Relaxed structures from a DFT study of Si on Rh's site at the 1/2⟨110⟩ 60° dislocation in Rh (Fm-3m)

They can include metastable forms and reference structures, such as a clean host or a free molecule. Learned potentials proposed many of the starting structures, and made any amorphous part.

The defect in the dipole's cell (Rh629Si), relaxed in PBEsol with the first 423 atoms held:
630
Lattice="40.6923 0 -0.6684 1.2043 26.2167 0.6924 0 0 8.0214" pbc="T T T"
Rh 39.639 9.877 -0.299
Rh 22.783 5.244 -0.15
Rh 38.204 7.618 -0.202
Rh 35.098 9.699 -0.171
Rh 36.579 11.949 -0.233
Rh 33.828 0.95 -0.06
Rh 35.337 3.162 -0.056
Rh 27.461 5.187 -0.125
Rh 32.133 5.243 -0.098
Rh 36.815 5.379 -0.078
Rh 24.398 7.395 -0.107
Rh 29.011 7.377 -0.102
Rh 19.806 7.525 -0.113
Rh 33.62 7.463 -0.122
Rh 25.966 9.565 -0.075
Rh 30.534 9.587 -0.102
Rh 21.406 9.667 -0.066
Rh 32.038 11.811 -0.119
Rh 38.6 1.124 0.007
Rh 40.088 3.338 0.003
Rh 2.021 7.829 0.24
Rh 0.868 5.543 0.703
Rh 36.815 22.917 0.705
Rh 38.303 25.131 0.701
Rh 2.701 1.299 0.774
Rh 40.088 20.876 0.786
Rh 41.566 23.092 0.764
Rh 7.524 1.367 0.937
Rh 4.237 3.482 0.891
Rh 40.325 14.306 0.942
Rh 38.699 18.637 0.91
Rh 12.33 1.321 1.006
Rh 9.119 3.534 1.036
Rh 40.47 7.722 1.049
Rh 38.845 12.043 1.031
Rh 37.264 16.377 1.008
Rh 13.991 3.427 1.091
Rh 5.761 5.64 1.101
Rh 37.373 9.78 1.11
Rh 35.793 14.118 1.095
Rh 25.124 5.201 1.198
Rh 29.797 5.202 1.227
Rh 20.435 5.313 1.179
Rh 34.471 5.305 1.249
Rh 15.682 5.508 1.171
Rh 10.679 5.668 1.161
Rh 22.096 7.448 1.227
Rh 26.704 7.371 1.234
Rh 31.317 7.41 1.23
Rh 35.918 7.533 1.186
Rh 17.535 7.624 1.223
Rh 13.092 7.872 1.235
Rh 32.817 9.634 1.207
Rh 34.31 11.87 1.167
Rh 36.211 1.033 1.312
Rh 32.972 3.09 1.255
Rh 37.709 3.246 1.306
Rh 39.172 5.462 1.281
Rh 8.712 7.89 1.279
Rh 23.683 9.601 1.267
Rh 28.251 9.561 1.252
Rh 19.139 9.757 1.275
Rh 14.644 9.988 1.295
Rh 10.167 10.113 1.344
Rh 16.198 12.118 1.341
Rh 4.257 7.856 1.431
Rh 5.706 10.07 1.444
Rh 7.198 12.293 1.428
Rh 11.697 12.292 1.371
Rh 13.247 14.443 1.402
Rh 8.709 14.504 1.432
Rh 14.805 16.59 1.442
Rh 2.382 25.305 1.436
Rh 2.685 12.212 1.54
Rh 4.172 14.444 1.496
Rh 1.112 16.556 1.548
Rh 5.676 16.668 1.478
Rh 10.244 16.691 1.451
Rh 2.59 18.792 1.498
Rh 7.199 18.879 1.478
Rh 11.812 18.861 1.483
Rh 4.077 21.012 1.474
Rh 13.427 21.012 1.526
Rh 8.749 21.069 1.501
Rh 5.6 23.218 1.488
Rh 7.151 25.407 1.544
Rh 1.209 9.975 1.613
Rh 15.054 23.141 1.586
Rh 10.326 23.24 1.551
Rh 11.919 25.398 1.622
Rh 35.906 25.035 1.999
Rh 0.304 1.219 2.051
Rh 1.797 3.434 2.077
Rh 37.731 20.793 2.1
Rh 39.194 23.009 2.075
Rh 40.692 25.222 2.07
Rh 5.11 1.342 2.204
Rh 40.986 18.722 2.196
Rh 9.931 1.367 2.315
Rh 6.673 3.512 2.323
Rh 3.327 5.594 2.303
Rh 41.111 12.137 2.288
Rh 39.531 16.474 2.272
Rh 36.434 18.532 2.334
Rh 14.732 1.227 2.363
Rh 16.392 3.313 2.441
Rh 11.568 3.517 2.406
Rh 39.639 9.877 2.374
Rh 36.579 11.949 2.441
Rh 38.059 14.212 2.351
Rh 22.783 5.244 2.524
Rh 27.461 5.187 2.549
Rh 18.073 5.403 2.511
Rh 13.223 5.612 2.504
Rh 8.193 5.663 2.482
Rh 38.204 7.618 2.472
Rh 35.098 9.699 2.502
Rh 33.828 0.95 2.613
Rh 35.337 3.162 2.617
Rh 32.133 5.243 2.576
Rh 36.815 5.379 2.596
Rh 24.398 7.395 2.567
Rh 29.011 7.377 2.572
Rh 19.806 7.525 2.561
Rh 33.62 7.463 2.552
Rh 15.296 7.746 2.563
Rh 10.905 7.923 2.589
Rh 25.966 9.565 2.599
Rh 30.534 9.587 2.572
Rh 21.406 9.667 2.608
Rh 16.886 9.868 2.619
Rh 32.038 11.811 2.554
Rh 38.6 1.124 2.681
Rh 40.088 3.338 2.677
Rh 6.492 7.859 2.666
Rh 7.936 10.096 2.723
Rh 12.404 10.082 2.652
Rh 18.446 12.002 2.666
Rh 13.949 12.223 2.691
Rh 9.446 12.31 2.731
Rh 15.511 14.36 2.73
Rh 4.946 12.263 2.812
Rh 6.442 14.485 2.795
Rh 10.978 14.492 2.751
Rh 3.393 16.621 2.843
Rh 7.96 16.694 2.798
Rh 12.528 16.655 2.783
Rh 4.893 18.845 2.82
Rh 14.114 18.809 2.823
Rh 9.506 18.885 2.816
Rh 1.739 20.95 2.801
Rh 6.413 21.054 2.822
Rh 3.238 23.165 2.794
Rh 4.764 25.371 2.82
Rh 2.021 7.829 2.913
Rh 3.464 10.04 2.855
Rh 1.901 14.385 2.884
Rh 11.086 21.055 2.852
Rh 7.963 23.243 2.859
Rh 12.687 23.206 2.908
Rh 9.538 25.418 2.928
Rh 14.3 25.339 2.979
Rh 2.701 1.299 3.447
Rh 0.868 5.543 3.376
Rh 36.815 22.917 3.379
Rh 41.566 23.092 3.438
Rh 38.303 25.131 3.375
Rh 40.088 20.876 3.459
Rh 7.524 1.367 3.611
Rh 4.237 3.482 3.565
Rh 40.325 14.306 3.616
Rh 38.699 18.637 3.584
Rh 12.33 1.321 3.679
Rh 9.119 3.534 3.71
Rh 40.47 7.722 3.722
Rh 38.845 12.043 3.705
Rh 37.264 16.377 3.682
Rh 13.991 3.427 3.765
Rh 15.682 5.508 3.845
Rh 5.761 5.64 3.775
Rh 10.679 5.668 3.835
Rh 37.373 9.78 3.784
Rh 34.31 11.87 3.84
Rh 35.793 14.118 3.769
Rh 32.972 3.09 3.929
Rh 25.124 5.201 3.871
Rh 29.797 5.202 3.901
Rh 20.435 5.313 3.852
Rh 34.471 5.305 3.923
Rh 22.096 7.448 3.901
Rh 26.704 7.371 3.908
Rh 31.317 7.41 3.904
Rh 35.918 7.533 3.86
Rh 17.535 7.624 3.897
Rh 13.092 7.872 3.909
Rh 23.683 9.601 3.941
Rh 28.251 9.561 3.926
Rh 32.817 9.634 3.881
Rh 19.139 9.757 3.949
Rh 36.211 1.033 3.985
Rh 37.709 3.246 3.98
Rh 39.172 5.462 3.955
Rh 8.712 7.89 3.953
Rh 14.644 9.988 3.969
Rh 10.167 10.113 4.018
Rh 16.198 12.118 4.015
Rh 11.697 12.292 4.044
Rh 4.257 7.856 4.105
Rh 5.706 10.07 4.117
Rh 7.198 12.293 4.102
Rh 13.247 14.443 4.076
Rh 8.709 14.504 4.106
Rh 14.805 16.59 4.116
Rh 10.244 16.691 4.125
Rh 4.077 21.012 4.148
Rh 2.382 25.305 4.11
Rh 2.685 12.212 4.213
Rh 4.172 14.444 4.17
Rh 1.112 16.556 4.222
Rh 5.676 16.668 4.152
Rh 2.59 18.792 4.172
Rh 7.199 18.879 4.152
Rh 11.812 18.861 4.156
Rh 13.427 21.012 4.2
Rh 8.749 21.069 4.175
Rh 5.6 23.218 4.161
Rh 10.326 23.24 4.225
Rh 7.151 25.407 4.217
Rh 1.209 9.975 4.286
Rh 15.054 23.141 4.26
Rh 11.919 25.398 4.295
Rh 0.304 1.219 4.725
Rh 39.194 23.009 4.749
Rh 35.906 25.035 4.672
Rh 40.692 25.222 4.744
Rh 1.797 3.434 4.751
Rh 37.731 20.793 4.774
Rh 5.11 1.342 4.877
Rh 39.531 16.474 4.946
Rh 40.986 18.722 4.87
Rh 14.732 1.227 5.036
Rh 9.931 1.367 4.989
Rh 6.672 3.512 4.996
Rh 3.327 5.594 4.977
Rh 39.639 9.877 5.048
Rh 41.111 12.137 4.962
Rh 38.059 14.212 5.025
Rh 36.434 18.532 5.008
Rh 16.392 3.313 5.115
Rh 11.568 3.517 5.079
Rh 38.204 7.618 5.146
Rh 36.579 11.949 5.114
Rh 22.783 5.244 5.198
Rh 27.461 5.187 5.223
Rh 32.133 5.243 5.25
Rh 18.073 5.403 5.184
Rh 13.223 5.612 5.177
Rh 8.193 5.663 5.156
Rh 24.398 7.395 5.241
Rh 29.011 7.377 5.246
Rh 19.806 7.525 5.234
Rh 33.62 7.463 5.226
Rh 15.296 7.746 5.237
Rh 30.534 9.587 5.246
Rh 35.098 9.699 5.176
Rh 32.038 11.811 5.228
Rh 33.828 0.95 5.287
Rh 35.337 3.162 5.291
Rh 40.088 3.338 5.35
Rh 36.815 5.379 5.27
Rh 6.492 7.859 5.34
Rh 10.905 7.923 5.263
Rh 25.966 9.565 5.272
Rh 21.406 9.667 5.282
Rh 16.886 9.868 5.293
Rh 12.404 10.082 5.325
Rh 18.446 12.002 5.34
Rh 38.6 1.124 5.354
Rh 7.936 10.096 5.397
Rh 13.949 12.223 5.365
Rh 9.446 12.31 5.404
Rh 15.511 14.36 5.403
Rh 10.978 14.492 5.425
Rh 3.464 10.04 5.529
Rh 4.946 12.263 5.486
Rh 6.442 14.485 5.469
Rh 3.393 16.621 5.517
Rh 7.96 16.694 5.472
Rh 12.528 16.655 5.456
Rh 4.893 18.845 5.494
Rh 14.114 18.809 5.497
Rh 9.506 18.885 5.49
Rh 1.739 20.95 5.475
Rh 6.413 21.054 5.496
Rh 11.086 21.055 5.526
Rh 3.238 23.165 5.468
Rh 7.963 23.243 5.533
Rh 4.764 25.371 5.494
Rh 2.021 7.829 5.587
Rh 1.901 14.385 5.557
Rh 12.687 23.206 5.582
Rh 9.538 25.418 5.602
Rh 14.3 25.339 5.653
Rh 0.868 5.543 6.05
Rh 38.303 25.131 6.049
Rh 2.701 1.299 6.121
Rh 40.088 20.876 6.133
Rh 36.815 22.917 6.052
Rh 41.566 23.092 6.112
Rh 4.237 3.482 6.239
Rh 7.524 1.367 6.284
Rh 40.325 14.306 6.29
Rh 38.699 18.637 6.258
Rh 12.33 1.321 6.353
Rh 13.991 3.427 6.438
Rh 9.119 3.534 6.383
Rh 5.761 5.64 6.449
Rh 40.47 7.722 6.396
Rh 38.845 12.043 6.378
Rh 35.793 14.118 6.442
Rh 37.264 16.377 6.356
Rh 25.124 5.201 6.545
Rh 20.435 5.313 6.526
Rh 15.682 5.508 6.518
Rh 10.679 5.668 6.509
Rh 35.918 7.533 6.533
Rh 37.373 9.78 6.457
Rh 34.31 11.87 6.514
Rh 32.972 3.09 6.603
Rh 29.797 5.202 6.575
Rh 34.471 5.305 6.596
Rh 39.172 5.462 6.629
Rh 22.096 7.448 6.574
Rh 26.704 7.371 6.581
Rh 31.317 7.41 6.577
Rh 17.535 7.624 6.571
Rh 8.712 7.89 6.627
Rh 13.092 7.872 6.583
Rh 23.683 9.601 6.614
Rh 28.251 9.561 6.599
Rh 32.817 9.634 6.554
Rh 19.139 9.757 6.622
Rh 14.644 9.988 6.643
Rh 36.211 1.033 6.659
Rh 37.709 3.246 6.654
Rh 10.167 10.113 6.691
Rh 16.198 12.118 6.689
Rh 11.697 12.292 6.718
Rh 4.257 7.856 6.778
Rh 5.706 10.071 6.791
Rh 7.198 12.293 6.775
Rh 4.172 14.444 6.843
Rh 13.247 14.443 6.75
Rh 8.709 14.504 6.78
Rh 14.805 16.59 6.79
Rh 5.676 16.668 6.826
Rh 10.244 16.691 6.799
Rh 2.59 18.792 6.846
Rh 7.199 18.879 6.826
Rh 11.812 18.861 6.83
Rh 4.077 21.012 6.821
Rh 8.749 21.069 6.848
Rh 5.6 23.218 6.835
Rh 2.382 25.305 6.784
Rh 2.685 12.212 6.887
Rh 1.112 16.556 6.895
Rh 13.427 21.012 6.874
Rh 15.054 23.141 6.934
Rh 10.326 23.24 6.898
Rh 7.151 25.407 6.891
Rh 1.209 9.975 6.96
Rh 11.919 25.398 6.969
Rh 35.906 25.035 7.346
Rh 0.304 1.219 7.398
Rh 1.797 3.434 7.424
Rh 37.731 20.793 7.447
Rh 39.194 23.009 7.422
Rh 40.692 25.222 7.417
Rh 40.986 18.722 7.544
Rh 5.11 1.342 7.551
Rh 41.111 12.137 7.635
Rh 39.531 16.474 7.62
Rh 14.732 1.227 7.71
Rh 9.931 1.367 7.662
Rh 6.672 3.512 7.67
Rh 3.327 5.594 7.651
Rh 38.059 14.212 7.698
Rh 36.434 18.532 7.681
Rh 16.392 3.313 7.788
Rh 11.568 3.517 7.753
Rh 8.193 5.663 7.829
Rh 18.073 5.403 7.858
Rh 13.223 5.612 7.851
Rh 15.296 7.746 7.911
Rh 10.905 7.924 7.936
Rh 6.492 7.859 8.014
Rh 16.886 9.868 7.967
Rh 12.404 10.082 7.999
Rh 18.446 12.002 8.014
Rh 13.949 12.223 8.038
Rh 7.936 10.096 8.07
Rh 9.446 12.31 8.078
Rh 15.511 14.36 8.078
Rh 6.442 14.485 8.143
Rh 10.978 14.492 8.1
Rh 7.96 16.694 8.146
Rh 12.528 16.655 8.131
Rh 1.739 20.95 8.149
Rh 3.238 23.165 8.142
Rh 3.464 10.04 8.202
Rh 4.946 12.263 8.16
Rh 1.901 14.385 8.232
Rh 3.393 16.621 8.191
Rh 4.893 18.845 8.168
Rh 14.114 18.809 8.171
Rh 9.506 18.885 8.164
Rh 6.413 21.054 8.171
Rh 11.086 21.055 8.2
Rh 7.963 23.243 8.207
Rh 4.764 25.371 8.168
Rh 12.687 23.206 8.256
Rh 14.3 25.339 8.327
Rh 9.538 25.418 8.276
Rh 19.527 1.005 -0.28
Rh 24.29 0.849 -0.238
Rh 29.058 0.846 -0.163
Rh 25.884 3.014 -0.172
Rh 21.159 3.112 -0.207
Rh 33.526 14.041 -0.165
Rh 30.607 3.035 -0.111
Rh 27.5 11.754 -0.058
Rh 29.012 13.962 -0.054
Rh 22.965 11.813 -0.028
Rh 24.514 13.969 0.003
Rh 26.041 16.163 0.03
Rh 23.108 18.369 0.122
Rh 27.513 18.361 0.09
Si 25.662 20.646 0.207
Rh 30.459 20.612 0.283
Rh 22.222 22.818 0.29
Rh 27.076 22.693 0.358
Rh 23.885 24.92 0.382
Rh 31.978 22.771 0.497
Rh 28.707 24.896 0.453
Rh 33.511 24.957 0.605
Rh 35.346 20.712 0.676
Rh 17.131 1.117 1.041
Rh 26.671 0.835 1.129
Rh 21.912 0.912 1.078
Rh 23.524 3.047 1.145
Rh 18.782 3.204 1.117
Rh 34.19 18.426 1.132
Rh 31.449 0.887 1.232
Rh 28.247 3.012 1.193
Rh 31.264 13.991 1.236
Rh 32.746 16.213 1.191
Rh 25.233 11.766 1.296
Rh 29.768 11.771 1.253
Rh 20.702 11.9 1.319
Rh 26.762 13.953 1.316
Rh 28.27 16.158 1.323
Rh 22.263 14.035 1.356
Rh 17.765 14.253 1.382
Rh 23.813 16.182 1.388
Rh 19.324 16.387 1.427
Rh 29.723 18.392 1.379
Rh 25.295 18.508 1.395
Rh 20.914 18.513 1.482
Rh 16.404 18.731 1.487
Rh 22.959 20.617 1.539
Rh 18.13 20.853 1.539
Rh 28.054 20.585 1.588
Rh 19.818 22.943 1.609
Rh 24.626 22.72 1.67
Rh 29.55 22.744 1.74
Rh 26.283 24.88 1.744
Rh 21.484 25.022 1.693
Rh 16.687 25.248 1.659
Rh 32.899 20.662 1.764
Rh 31.109 24.915 1.856
Rh 34.418 22.824 1.976
Rh 24.293 0.855 2.435
Rh 19.524 1.007 2.393
Rh 35.002 16.279 2.436
Rh 29.063 0.851 2.512
Rh 25.885 3.015 2.502
Rh 21.16 3.108 2.469
Rh 33.526 14.041 2.509
Rh 30.611 3.039 2.563
Rh 22.965 11.813 2.645
Rh 27.5 11.754 2.616
Rh 29.012 13.962 2.621
Rh 30.504 16.182 2.602
Rh 31.956 18.394 2.612
Rh 24.514 13.969 2.674
Rh 20.013 14.14 2.707
Rh 26.036 16.166 2.687
Rh 21.569 16.268 2.748
Rh 17.071 16.498 2.773
Rh 23.119 18.367 2.806
Rh 27.494 18.359 2.764
Rh 18.674 18.63 2.823
Rh 25.592 20.625 2.871
Rh 20.508 20.748 2.881
Rh 15.771 20.943 2.871
Rh 17.428 23.051 2.936
Rh 30.478 20.617 2.963
Rh 27.122 22.735 3.037
Rh 22.219 22.814 2.968
Rh 19.08 25.14 3.009
Rh 23.881 24.927 3.063
Rh 28.699 24.894 3.123
Rh 31.986 22.778 3.171
Rh 33.513 24.959 3.279
Rh 35.342 20.711 3.35
Rh 17.131 1.117 3.715
Rh 26.675 0.837 3.802
Rh 21.917 0.901 3.752
Rh 23.524 3.046 3.82
Rh 18.782 3.204 3.79
Rh 34.191 18.425 3.807
Rh 31.448 0.887 3.906
Rh 28.247 3.013 3.867
Rh 29.768 11.771 3.927
Rh 31.265 13.991 3.91
Rh 32.746 16.212 3.865
Rh 25.233 11.766 3.969
Rh 20.701 11.897 3.993
Rh 22.262 14.033 4.029
Rh 26.76 13.963 3.989
Rh 28.27 16.166 3.993
Rh 17.765 14.254 4.056
Rh 23.811 16.172 4.062
Rh 19.324 16.386 4.1
Rh 25.298 18.365 4.118
Rh 29.722 18.395 4.05
Rh 20.913 18.511 4.153
Rh 16.404 18.731 4.161
Rh 23.016 20.635 4.217
Rh 18.137 20.853 4.211
Rh 28.04 20.59 4.25
Rh 24.661 22.718 4.347
Rh 19.814 22.946 4.283
Rh 16.687 25.248 4.333
Rh 32.889 20.66 4.436
Rh 29.548 22.743 4.416
Rh 26.282 24.885 4.421
Rh 21.476 25.024 4.365
Rh 31.107 24.915 4.529
Rh 34.416 22.823 4.65
Rh 24.294 0.852 5.112
Rh 19.525 1.006 5.069
Rh 21.158 3.112 5.14
Rh 35.002 16.279 5.11
Rh 29.061 0.849 5.185
Rh 25.885 3.015 5.176
Rh 30.61 3.038 5.237
Rh 33.526 14.041 5.183
Rh 22.964 11.813 5.319
Rh 27.498 11.761 5.288
Rh 24.513 13.964 5.35
Rh 29.012 13.966 5.293
Rh 30.504 16.182 5.275
Rh 31.956 18.39 5.284
Rh 20.013 14.139 5.38
Rh 26.041 16.151 5.369
Rh 21.567 16.266 5.423
Rh 17.072 16.498 5.447
Rh 27.495 18.366 5.433
Rh 23.116 18.373 5.474
Rh 18.674 18.629 5.495
Rh 20.506 20.749 5.542
Rh 15.774 20.943 5.543
Rh 30.477 20.614 5.63
Rh 22.226 22.82 5.632
Rh 17.428 23.051 5.61
Rh 25.565 20.583 5.66
Rh 27.101 22.724 5.706
Rh 23.881 24.925 5.732
Rh 19.081 25.14 5.684
Rh 31.983 22.776 5.847
Rh 28.692 24.889 5.801
Rh 35.346 20.712 6.023
Rh 33.513 24.958 5.953
Rh 21.912 0.914 6.426
Rh 17.131 1.117 6.389
Rh 26.67 0.833 6.476
Rh 23.524 3.047 6.493
Rh 28.246 3.011 6.541
Rh 18.782 3.204 6.464
Rh 32.746 16.213 6.539
Rh 34.189 18.426 6.481
Rh 31.448 0.886 6.579
Rh 25.233 11.764 6.644
Rh 29.767 11.771 6.601
Rh 31.264 13.991 6.583
Rh 20.7 11.896 6.666
Rh 22.261 14.03 6.704
Rh 26.762 13.953 6.665
Rh 17.764 14.253 6.73
Rh 23.808 16.166 6.739
Rh 28.27 16.165 6.668
Rh 29.722 18.397 6.721
Rh 19.323 16.387 6.773
Rh 25.294 18.337 6.803
Rh 20.912 18.516 6.827
Rh 16.404 18.731 6.835
Rh 22.9 20.619 6.885
Rh 28.026 20.584 6.921
Rh 18.131 20.853 6.886
Rh 24.65 22.672 7.047
Rh 19.82 22.944 6.956
Rh 21.485 25.023 7.037
Rh 16.687 25.248 7.007
Rh 32.898 20.661 7.111
Rh 29.543 22.74 7.089
Rh 26.279 24.875 7.099
Rh 31.106 24.912 7.202
Rh 34.417 22.823 7.324
Rh 35.002 16.279 7.783
Rh 30.503 16.181 7.949
Rh 31.953 18.396 7.96
Rh 20.013 14.14 8.054
Rh 21.565 16.267 8.097
Rh 17.072 16.499 8.121
Rh 18.674 18.631 8.17
Rh 20.509 20.748 8.227
Rh 15.775 20.943 8.218
Rh 17.43 23.051 8.283
Rh 19.081 25.14 8.357
